Relaxed surfaces of BiHg4Se2Cl5 (P21/c)

Miller indices refer to the conventional cell with roughly a = 9.7 Å, b = 10.7 Å, c = 17.0 Å, beta = 120.7°. A slab's termination, or an adsorbate's site, needn't be the most stable one. Unless it was free, the lattice is the bulk crystal's, which may come from another functional.

A (011) slab (8 Bi, 40 Cl, 32 Hg and 16 Se atoms), relaxed in r2SCAN+rVV10:
96
Lattice="9.5012 0 0 -0.9574 17.4903 0 0 0 30.641" pbc="T T F"
Cl 6.464 15.534 7.27
Cl 6.16 2.079 7.434
Se 0.87 15.29 7.899
Se 6.376 6.024 8.035
Cl 1.215 11.283 8.261
Cl 0.282 1.176 8.496
Cl 4.594 9.813 8.481
Bi 7.251 0.079 8.829
Hg 2.912 14.004 8.806
Bi 2.104 8.958 8.95
Hg -0.745 13.701 8.939
Hg 8.553 5.042 9.001
Hg 5.067 4.193 9.135
Hg 5.106 12.868 9.531
Cl -0.346 8.067 9.628
Hg 1.216 3.856 9.744
Cl 3.879 16.86 9.786
Hg 6.072 7.705 9.902
Hg 0.805 16.765 9.966
Cl 3.149 6.65 10.085
Se 7.438 11.917 10.087
Se 3.462 2.825 10.475
Cl 7.362 15.923 10.811
Cl 7.153 2.112 10.891
Cl 2.354 9.657 11.39
Cl 1.172 13.698 11.468
Se 6.174 9.246 11.906
Cl 6.475 5.357 12.111
Se 1.975 0.4 12.217
Hg 7.601 13.111 12.305
Hg 3.474 4.416 12.446
Cl 4.589 12.65 12.659
Cl 0.419 3.932 12.754
Hg 8.313 8.13 12.84
Hg 3.298 16.87 12.854
Bi 2.118 11.841 13.203
Bi 7.423 3.075 13.286
Hg 4.67 7.8 13.268
Hg -0.382 16.239 13.438
Hg 0.977 7.001 13.675
Hg 5.467 15.744 13.675
Cl -0.428 11.007 13.819
Cl 4.881 2.317 13.957
Se 3.28 6.05 14.359
Se 7.62 14.5 14.409
Cl 8.244 0.876 14.612
Cl 2.995 9.952 14.944
Cl 1.869 13.828 14.871
Cl 6.506 8.194 15.697
Cl 7.632 4.319 15.77
Cl 1.257 17.27 16.029
Se 1.881 3.646 16.232
Se 6.222 12.096 16.282
Cl 4.621 15.829 16.684
Cl 0.428 7.14 16.822
Hg 4.035 2.403 16.966
Hg 8.524 11.145 16.966
Hg 0.382 1.908 17.203
Bi 7.383 6.306 17.438
Hg 4.831 10.346 17.373
Bi 2.078 15.071 17.355
Hg 6.203 1.276 17.787
Hg 1.188 10.017 17.801
Cl -0.419 14.214 17.887
Cl 4.913 5.496 17.982
Hg 6.027 13.731 18.195
Hg 1.9 5.035 18.336
Se 8.484 0.256 18.424
Cl 3.026 12.79 18.53
Se 3.327 8.901 18.735
Cl 8.329 4.448 19.173
Cl 7.147 8.49 19.251
Cl 2.348 16.034 19.75
Cl 2.139 2.224 19.83
Se 6.039 15.321 20.166
Se 2.063 6.229 20.554
Cl 6.352 11.497 20.556
Hg 8.696 1.382 20.675
Hg 3.429 10.442 20.739
Cl 5.622 1.287 20.855
Hg 8.285 14.291 20.897
Cl 0.346 10.079 21.013
Hg 4.395 5.278 21.11
Hg 4.435 13.954 21.506
Hg 0.949 13.104 21.64
Hg 0.745 4.446 21.702
Bi 7.398 9.188 21.691
Bi 3.207 0.577 21.812
Hg 6.59 4.142 21.835
Cl -0.282 16.971 22.145
Cl 4.908 8.333 22.16
Cl 8.286 6.863 22.38
Se 3.126 12.122 22.606
Se 8.631 2.856 22.742
Cl 3.341 16.068 23.207
Cl 3.037 2.612 23.371

A (011) slab (8 Bi, 40 Cl, 32 Hg and 16 Se atoms), relaxed in r2SCAN+rVV10 with the first 48 atoms held:
96
Lattice="9.5012 0 0 -0.9574 17.4903 0 0 0 32.0477" pbc="T T F"
Cl 2.179 2.067 12.182
Cl 2.338 15.815 12.347
Se 6.126 15.273 12.563
Se 2.006 6.383 12.858
Hg 8.633 1.615 13.022
Cl 6.451 11.399 12.989
Hg 3.403 10.461 13.16
Cl 5.596 1.15 13.389
Cl 0.366 9.968 13.489
Hg 8.278 14.197 13.507
Hg 4.288 5.408 13.558
Hg 4.62 13.837 13.935
Bi 3.145 0.354 14.045
Bi 7.417 9.099 14.044
Hg 0.609 4.786 14.157
Hg 0.941 13.075 14.342
Hg 6.452 4.268 14.368
Cl 4.836 8.322 14.637
Cl -0.394 17.041 14.602
Se 8.605 3.038 15.1
Se 3.224 12.109 15.054
Cl 8.256 6.848 15.313
Cl 2.892 2.665 15.549
Cl 3.026 15.943 15.795
Cl 6.475 14.301 16.252
Cl 7.567 10.089 16.499
Cl 2.203 5.906 16.735
Se 1.854 9.716 16.948
Se 7.235 0.645 16.994
Cl 5.623 4.432 17.411
Cl 0.394 13.203 17.446
Hg 4.006 8.486 17.68
Hg 8.56 17.169 17.706
Hg 0.348 7.968 17.891
Bi 3.042 3.655 18.004
Bi 7.314 12.4 18.003
Hg 4.881 16.407 18.113
Hg 6.17 7.346 18.49
Hg 1.223 16.047 18.541
Cl 0.591 2.786 18.559
Cl 4.863 11.604 18.659
Hg 7.055 2.293 18.887
Hg 1.826 11.139 19.026
Cl 4.007 1.355 19.058
Se 8.453 6.371 19.19
Se 3.376 14.972 19.485
Cl 7.163 14.429 19.701
Cl 8.279 10.687 19.866
Cl 1.853 13.468 7.507
Cl 6.281 8.243 8.133
Se 1.883 3.653 8.641
Se 6.322 12.153 8.647
Cl 1.202 17.3 8.566
Cl 4.612 15.861 9.068
Cl 0.306 7.241 9.299
Hg 3.919 2.302 9.546
Bi 2.044 14.934 9.524
Bi 7.278 6.335 9.561
Hg 8.568 11.315 9.588
Hg 0.422 1.907 9.678
Hg 4.953 10.462 9.855
Hg 6.099 1.137 10.301
Cl 4.89 5.398 10.308
Hg 1.217 10.124 10.372
Cl -0.421 14.178 10.37
Hg 6.016 13.859 10.487
Hg 1.783 5.135 10.683
Se 8.469 0.286 10.883
Cl 3.129 12.776 10.966
Se 3.409 8.961 11.114
Cl 8.317 4.426 11.334
Cl 7.061 7.988 11.487
Cl 3.397 4.766 20.56
Cl 2.142 8.328 20.714
Se 7.05 3.793 20.934
Cl 6.372 17.469 21.082
Se 1.989 12.468 21.165
Hg 8.675 7.619 21.365
Hg 3.485 16.385 21.561
Hg 9.242 2.63 21.676
Cl 5.569 7.356 21.74
Hg 4.359 11.617 21.747
Cl 0.421 16.067 21.678
Hg 5.506 2.292 22.193
Hg 0.536 10.847 22.37
Hg 1.891 1.439 22.459
Bi 3.181 6.419 22.487
Hg 6.539 10.452 22.501
Bi 7.458 15.31 22.524
Cl 0.652 5.513 22.749
Cl 4.889 14.383 22.98
Se 4.136 0.601 23.401
Se 8.576 9.101 23.406
Cl 8.299 12.945 23.482
Cl 4.177 4.511 23.915
Cl 7.648 16.776 24.541

A (010) slab (8 Bi, 40 Cl, 32 Hg and 16 Se atoms), relaxed in r2SCAN+rVV10 with the first 60 atoms held:
96
Lattice="9.5012 0 0 -0.9574 14.1461 0 0 0 35.2831" pbc="T T F"
Se 6.126 2.157 12.359
Hg 8.892 7.262 12.373
Hg 8.278 0.732 12.49
Cl 2.338 2.723 12.503
Se 7.496 5.206 12.484
Hg 5.213 6.406 12.492
Hg 3.049 7.805 12.507
Cl 6.61 9.796 12.494
Se 2.266 12.279 12.513
Hg -0.016 13.479 12.506
Hg 4.62 0.189 12.625
Se 0.896 9.23 12.638
Cl 1.222 5.847 14.571
Cl 5.517 13.348 14.772
Cl 9.107 2.389 15.049
Cl 4.638 4.395 15.008
Hg 7.675 4.987 14.985
Bi 2.187 3.366 15.071
Cl 3.905 9.751 15.132
Bi 6.357 10.78 15.07
Cl -0.564 11.757 15.092
Hg 0.869 9.159 15.156
Cl 3.026 0.799 15.368
Cl 7.322 8.3 15.569
Se 7.648 4.916 17.502
Hg 3.924 13.957 17.516
Hg 8.56 0.667 17.634
Se 6.277 1.867 17.627
Cl 1.934 4.35 17.646
Hg 5.495 6.341 17.633
Hg 3.331 7.74 17.649
Cl 6.206 11.423 17.637
Hg 0.266 13.414 17.65
Se 1.048 8.94 17.656
Hg -0.348 6.884 17.767
Se 2.418 11.989 17.781
Cl 3.05 1.227 19.714
Cl 7.298 7.872 19.915
Hg 6.098 2.086 20.127
Cl 9.135 2.678 20.151
Bi 2.085 3.707 20.214
Cl 4.666 4.684 20.191
Cl 3.878 9.462 20.235
Bi 6.459 10.439 20.212
Cl -0.591 11.468 20.275
Hg 2.446 12.06 20.299
Cl 1.245 6.274 20.511
Cl 5.494 12.92 20.712
Se 6.126 2.157 22.645
Hg 8.892 7.262 22.659
Hg 8.278 0.732 22.776
Cl 2.338 2.723 22.789
Se 7.496 5.206 22.77
Hg 5.213 6.406 22.777
Hg 3.049 7.805 22.793
Cl 6.61 9.796 22.78
Se 2.266 12.279 22.799
Hg -0.016 13.479 22.792
Hg 4.62 0.189 22.91
Se 0.896 9.23 22.924
Cl 1.842 3.707 7.236
Se 6.291 1.968 7.372
Se 2.397 12.084 7.51
Hg 3.898 14.087 7.591
Hg 8.544 0.789 7.855
Hg 0.271 13.552 7.855
Cl 3.075 1.065 9.628
Bi 2.048 3.79 9.736
Cl 7.365 7.885 9.683
Cl 4.6 4.748 9.821
Hg 6.006 2.354 9.866
Cl 9.034 2.682 9.984
Cl 3.93 9.459 9.989
Bi 6.484 10.254 9.958
Cl -0.569 11.408 9.966
Hg 2.513 11.961 10.044
Cl 5.519 12.97 9.987
Cl 1.25 6.221 10.231
Cl 5.522 13.294 25.052
Hg 7.742 4.888 25.239
Cl 9.16 2.386 25.294
Bi 2.212 3.181 25.325
Cl 4.66 4.335 25.317
Cl 1.247 5.897 25.296
Cl 3.805 9.755 25.299
Hg 0.777 9.427 25.417
Bi 6.32 10.863 25.547
Cl -0.629 11.821 25.462
Cl 3.093 0.812 25.6
Cl 7.346 8.138 25.655
Hg 5.5 6.479 27.428
Hg 3.315 7.862 27.428
Hg -0.374 7.014 27.692
Se 7.627 5.011 27.774
Se 1.062 9.041 27.911
Cl 6.114 10.78 28.047

A (001) slab (4 Bi, 20 Cl, 16 Hg and 8 Se atoms), relaxed in r2SCAN+rVV10 with the first 17 atoms held:
48
Lattice="9.5012 0 0 0 10.2857 0 0 0 28.3746" pbc="T T F"
Cl 5.623 10.264 11.776
Cl 5.596 5.081 12.065
Cl 2.892 7.719 12.11
Bi 3.042 0.001 12.753
Bi 3.145 5.143 13.094
Cl 3.295 2.576 13.737
Cl 0.591 10.224 13.782
Cl 0.564 5.121 14.072
Se 7.083 2.432 14.303
Hg 7.055 10.2 14.374
Se 7.235 7.7 14.593
Cl 4.007 9.787 15.234
Hg 9.235 2.563 15.728
Cl 3.984 5.441 15.662
Hg 0.016 7.707 15.793
Hg 5.577 2.697 16.271
Hg 5.839 7.588 16.649
Se 1.874 2.709 7.214
Se 2.007 7.671 7.467
Hg 1.555 5.186 7.591
Cl 8.443 5.295 8.274
Cl 8.263 10.188 8.509
Hg 3.901 2.604 8.851
Hg 0.208 2.159 9.047
Hg 4.091 7.66 8.982
Hg 0.326 8.126 9.305
Cl 2.318 0.272 10.12
Hg 6.169 2.558 10.116
Hg 6.353 7.683 10.242
Cl 2.245 4.605 10.578
Se 8.483 2.572 11.221
Hg 8.683 5.085 11.232
Se 8.607 7.602 11.453
Hg 1.9 2.641 17.131
Hg 2.171 7.655 17.215
Cl 7.628 4.817 17.319
Cl 7.573 0.583 17.718
Se 4.182 2.579 18.334
Hg 4.322 0.069 18.505
Se 4.338 7.841 18.633
Cl 1.469 5.185 18.714
Cl 1.39 10.239 18.922
Cl 8.086 7.797 19.062
Bi 8.378 5.189 19.706
Bi 8.424 0.093 20.031
Cl 9.059 2.624 20.459
Cl 5.997 4.974 20.507
Cl 6.018 0.306 20.964

A (10-4) slab (12 Bi, 60 Cl, 48 Hg and 24 Se atoms), relaxed in r2SCAN+rVV10:
144
Lattice="10.2857 0 0 0 32.6812 0 0 0 27.0256" pbc="T T F"
Cl 9.833 1.548 7.05
Cl 5.595 17.889 7.05
Cl 4.827 14.185 7.35
Cl 0.316 30.526 7.35
Cl 0.037 13.98 7.76
Cl 5.105 30.321 7.76
Cl 5.95 1.406 7.855
Cl 9.479 17.747 7.855
Hg 8.431 2.823 8.435
Hg 6.997 19.164 8.435
Se 2.533 11.424 8.887
Hg 5.014 11.813 8.933
Se 7.526 11.79 8.915
Se 2.61 27.765 8.887
Se 7.902 28.131 8.915
Hg 0.129 28.154 8.933
Cl 2.596 0.366 9.213
Bi 5.057 15.986 9.23
Cl 2.547 16.706 9.213
Bi 0.086 32.326 9.23
Se 2.328 3.834 9.49
Hg 2.582 8.89 9.522
Hg 7.563 9.291 9.526
Bi 10.209 15.773 9.514
Se 2.815 20.175 9.49
Hg 2.561 25.23 9.522
Hg 7.866 25.631 9.526
Bi 5.22 32.114 9.514
Hg 4.771 3.68 9.628
Hg 0.372 20.02 9.628
Hg 2.473 6.3 9.701
Hg 2.67 22.641 9.701
Hg 7.467 6.717 9.779
Hg 7.962 23.057 9.779
Se 7.226 4.184 10.056
Cl 7.643 15.305 10.083
Se 8.203 20.525 10.056
Cl 7.786 31.646 10.083
Cl 9.916 1.677 11.059
Cl 4.604 14.173 11.059
Cl 5.513 18.017 11.059
Cl 0.539 30.513 11.059
Cl 9.884 10.092 11.335
Hg 2.376 11.993 11.317
Cl 5.545 26.432 11.335
Hg 2.767 28.334 11.317
Cl 10.094 6.357 11.361
Hg 7.745 12.375 11.373
Cl 5.335 22.698 11.361
Hg 7.684 28.715 11.373
Cl 0.146 13.897 11.541
Cl 4.997 30.238 11.541
Cl 5.207 1.501 11.598
Cl 10.222 17.841 11.598
Cl 5.04 6.267 11.742
Cl 0.102 22.608 11.742
Cl 5.539 9.937 11.788
Cl 9.889 26.277 11.788
Cl 2.439 8.73 12.902
Cl 2.704 25.071 12.902
Hg 10.253 3.877 13.111
Hg 5.176 20.218 13.111
Hg 2.69 1.176 13.209
Se 2.471 3.757 13.158
Hg 2.453 17.517 13.209
Se 2.672 20.098 13.158
Se 7.746 3.964 13.266
Bi 10.152 8.275 13.35
Se 7.683 20.304 13.266
Bi 5.277 24.615 13.35
Hg 7.541 1.376 13.423
Hg 7.888 17.717 13.423
Hg 2.398 14.964 13.603
Hg 2.745 31.305 13.603
Bi 5.009 8.066 13.676
Bi 0.134 24.407 13.676
Se 2.603 12.377 13.759
Hg 7.833 15.164 13.816
Se 2.54 28.717 13.759
Hg 7.596 31.505 13.816
Hg 5.11 12.463 13.915
Se 7.614 12.583 13.867
Hg 0.033 28.804 13.915
Se 7.815 28.924 13.867
Cl 7.582 7.61 14.124
Cl 7.847 23.951 14.124
Cl 0.396 6.404 15.237
Cl 4.747 22.744 15.237
Cl 10.183 10.073 15.284
Cl 5.245 26.414 15.284
Cl 0.064 14.84 15.427
Cl 5.079 31.181 15.427
Cl 5.289 2.444 15.485
Cl 10.14 18.784 15.485
Hg 2.602 3.966 15.652
Hg 7.519 4.347 15.709
Cl 4.741 6.249 15.69
Cl 4.951 9.984 15.665
Hg 2.541 20.306 15.652
Hg 7.909 20.688 15.709
Cl 0.402 22.59 15.69
Cl 0.192 26.324 15.665
Cl 9.747 2.168 15.967
Cl 4.773 14.664 15.967
Cl 5.682 18.508 15.967
Cl 0.37 31.005 15.967
Cl 2.5 1.035 16.943
Cl 2.643 17.376 16.943
Se 2.083 12.157 16.97
Se 3.06 28.497 16.97
Hg 2.324 9.624 17.247
Hg 2.819 25.965 17.247
Hg 7.616 10.041 17.325
Hg 7.812 26.381 17.325
Hg 9.914 12.661 17.398
Hg 5.514 29.002 17.398
Bi 5.066 0.567 17.512
Hg 2.42 7.05 17.5
Hg 7.725 7.451 17.504
Se 7.471 12.506 17.536
Bi 0.077 16.908 17.512
Hg 2.723 23.39 17.5
Hg 7.704 23.791 17.504
Se 7.957 28.847 17.536
Bi 10.2 0.355 17.795
Cl 7.739 15.975 17.813
Bi 5.229 16.696 17.795
Cl 7.69 32.316 17.813
Hg 10.157 4.527 18.093
Se 2.383 4.55 18.111
Se 7.676 4.916 18.138
Se 2.76 20.891 18.111
Hg 5.272 20.868 18.093
Se 7.753 21.257 18.138
Hg 3.289 13.517 18.59
Hg 1.854 29.858 18.59
Cl 0.807 14.934 19.171
Cl 4.336 31.275 19.171
Cl 5.18 2.36 19.265
Cl 10.248 18.701 19.265
Cl 9.97 2.156 19.676
Cl 5.459 18.496 19.676
Cl 4.69 14.793 19.975
Cl 0.452 31.133 19.975

A (001) slab (4 Bi, 20 Cl, 16 Hg and 8 Se atoms), relaxed in r2SCAN+rVV10 with the first 18 atoms held:
48
Lattice="9.5012 0 0 0 10.2857 0 0 0 28.2646" pbc="T T F"
Cl 7.432 4.845 11.394
Cl 7.408 0.499 11.822
Se 4.181 2.586 12.462
Hg 4.361 0.086 12.682
Se 4.333 7.854 12.753
Cl 1.351 5.164 12.984
Cl 1.324 0.062 13.274
Cl 8.121 7.71 13.318
Bi 8.271 5.142 13.961
Bi 8.374 -0.001 14.303
Cl 8.524 2.567 14.946
Cl 5.82 5.205 14.991
Cl 5.793 0.022 15.28
Se 2.811 2.711 15.512
Hg 2.783 5.228 15.582
Se 2.963 7.729 15.802
Cl 9.237 5.642 16.442
Cl 9.213 9.988 16.87
Cl 3.061 2.637 7.622
Bi 3.008 5.059 7.558
Cl 0.606 5.291 7.966
Cl 0.426 10.251 8.249
Se 7.065 2.458 8.379
Hg 7.058 10.22 8.475
Se 7.223 7.708 8.698
Cl 4.251 10.088 9.614
Hg 9.256 2.372 9.817
Cl 3.729 5.343 9.892
Hg 0.007 8.037 9.938
Hg 5.583 2.534 10.397
Hg 5.799 7.78 10.74
Hg 1.89 2.497 11.269
Hg 2.113 7.902 11.42
Hg 5.031 2.759 16.844
Hg 5.254 7.64 16.996
Hg 1.346 2.638 17.525
Hg 1.561 7.677 17.868
Hg 7.137 2.894 18.327
Cl 3.415 0.2 18.373
Hg 7.389 7.514 18.448
Cl 2.893 4.945 18.651
Se 9.422 2.565 19.566
Hg 0.086 5.077 19.79
Se 0.079 7.601 19.886
Cl 6.718 5.108 20.016
Cl 6.538 0.148 20.298
Cl 4.083 7.78 20.643
Bi 4.136 10.202 20.706

A (011) slab (12 Bi, 60 Cl, 48 Hg and 24 Se atoms), relaxed in r2SCAN+rVV10 with the first 58 atoms held:
144
Lattice="9.5012 0 0 -0.9574 17.4903 0 0 0 38.9601" pbc="T T F"
Se 3.224 6.06 14.35
Se 7.648 14.479 14.396
Cl 8.256 0.799 14.61
Cl 1.934 14.107 14.846
Cl 3.026 9.894 15.092
Cl 6.475 8.252 15.549
Cl 7.567 4.04 15.795
Cl 1.245 17.348 16.031
Se 1.854 3.667 16.245
Se 6.277 12.087 16.291
Cl 0.394 7.154 16.743
Cl 4.666 15.874 16.708
Hg 4.006 2.437 16.977
Hg 8.56 11.121 17.002
Hg 0.348 1.919 17.187
Bi 7.314 6.351 17.299
Bi 2.085 15.097 17.3
Hg 4.881 10.359 17.41
Hg 6.17 1.297 17.787
Hg 1.223 9.999 17.837
Cl -0.366 14.227 17.855
Cl 4.863 5.555 17.955
Hg 6.098 13.735 18.184
Hg 1.826 5.09 18.322
Cl 3.05 12.796 18.355
Se 8.453 0.322 18.486
Se 3.376 8.923 18.782
Cl 7.163 8.381 18.998
Cl 8.279 4.638 19.162
Cl 2.179 2.067 19.798
Cl 2.338 15.815 19.963
Se 6.126 15.273 20.178
Se 2.006 6.383 20.474
Hg 8.633 1.615 20.638
Cl 6.451 11.399 20.605
Hg 3.403 10.461 20.776
Cl 5.596 1.15 21.005
Cl 0.366 9.968 21.105
Hg 8.278 14.197 21.123
Hg 4.288 5.408 21.173
Hg 4.62 13.837 21.55
Bi 3.145 0.354 21.661
Bi 7.417 9.099 21.66
Hg 0.609 4.786 21.773
Hg 6.452 4.268 21.983
Hg 0.941 13.075 21.958
Cl -0.394 17.041 22.217
Cl 4.836 8.322 22.252
Se 8.605 3.038 22.716
Se 3.224 12.109 22.669
Cl 8.256 6.848 22.929
Cl 2.892 2.665 23.165
Cl 3.026 15.943 23.411
Cl 6.475 14.301 23.868
Cl 7.567 10.089 24.114
Cl 2.203 5.906 24.35
Se 7.235 0.645 24.61
Se 1.854 9.716 24.564
Cl 6.495 15.485 7.336
Cl 6.125 2.056 7.398
Se 0.887 15.306 7.934
Se 6.36 6.007 8.039
Cl 1.204 11.317 8.251
Cl 0.3 1.193 8.508
Cl 4.576 9.841 8.499
Bi 7.256 0.106 8.838
Hg 8.728 13.742 8.941
Hg 2.906 14.002 8.858
Hg 8.546 5.053 9.011
Bi 2.089 9.024 9.028
Hg 5.069 4.162 9.137
Cl -0.368 8.105 9.616
Hg 5.103 12.864 9.567
Hg 1.211 3.875 9.759
Cl 3.899 16.873 9.802
Hg 6.048 7.684 9.901
Hg 0.815 16.787 9.99
Se 7.448 11.922 10.079
Cl 3.129 6.706 10.157
Se 3.445 2.828 10.483
Cl 7.124 2.195 10.788
Cl 7.375 15.973 10.841
Cl 2.308 9.761 11.49
Cl 1.215 13.585 11.53
Se 6.13 9.248 11.879
Se 2.002 0.405 12.241
Cl 6.469 5.354 12.224
Hg 7.627 13.103 12.295
Hg 3.461 4.414 12.458
Cl 4.615 12.602 12.725
Cl 0.4 3.924 12.778
Hg 8.27 8.141 12.816
Hg 3.333 16.878 12.862
Bi 7.417 3.028 13.302
Hg 4.624 7.803 13.253
Bi 2.156 11.847 13.351
Hg -0.368 16.241 13.442
Hg 0.934 7.008 13.64
Hg 5.498 15.74 13.677
Cl -0.391 11.015 13.879
Cl 4.857 2.29 13.955
Cl 5.601 4.415 25.005
Cl 0.391 13.181 25.081
Hg 4.004 8.455 25.283
Hg -0.934 17.188 25.32
Hg 0.368 7.954 25.518
Bi 7.345 12.348 25.609
Bi 3.042 3.677 25.658
Hg 4.877 16.392 25.707
Hg 6.169 7.317 26.098
Hg 1.231 16.054 26.144
Cl 0.557 2.781 26.182
Cl 4.886 11.594 26.235
Hg 6.997 2.292 26.502
Cl 3.99 1.351 26.736
Se 8.457 6.3 26.719
Hg 1.874 11.092 26.665
Se 3.371 14.948 27.082
Cl 8.287 10.611 27.43
Cl 7.194 14.435 27.47
Cl 2.126 8.223 28.119
Cl 3.334 4.511 28.173
Se 7.013 3.877 28.478
Cl 7.33 -0.001 28.803
Se 2.053 12.273 28.881
Hg 8.686 7.409 28.97
Hg 3.454 16.512 29.059
Hg 9.248 2.83 29.201
Cl 5.602 7.323 29.158
Cl 0.368 16.091 29.345
Hg 4.398 11.331 29.393
Hg 5.389 2.543 29.823
Hg 1.912 1.652 29.949
Bi 7.412 15.172 29.932
Hg 0.773 10.453 30.019
Bi 3.202 6.599 30.122
Hg 6.595 10.194 30.102
Cl 0.657 5.512 30.452
Cl 4.926 14.354 30.461
Cl 8.297 12.878 30.709
Se 4.099 0.698 30.921
Se 8.614 8.889 31.026
Cl 4.334 4.649 31.563
Cl 3.006 8.71 31.624
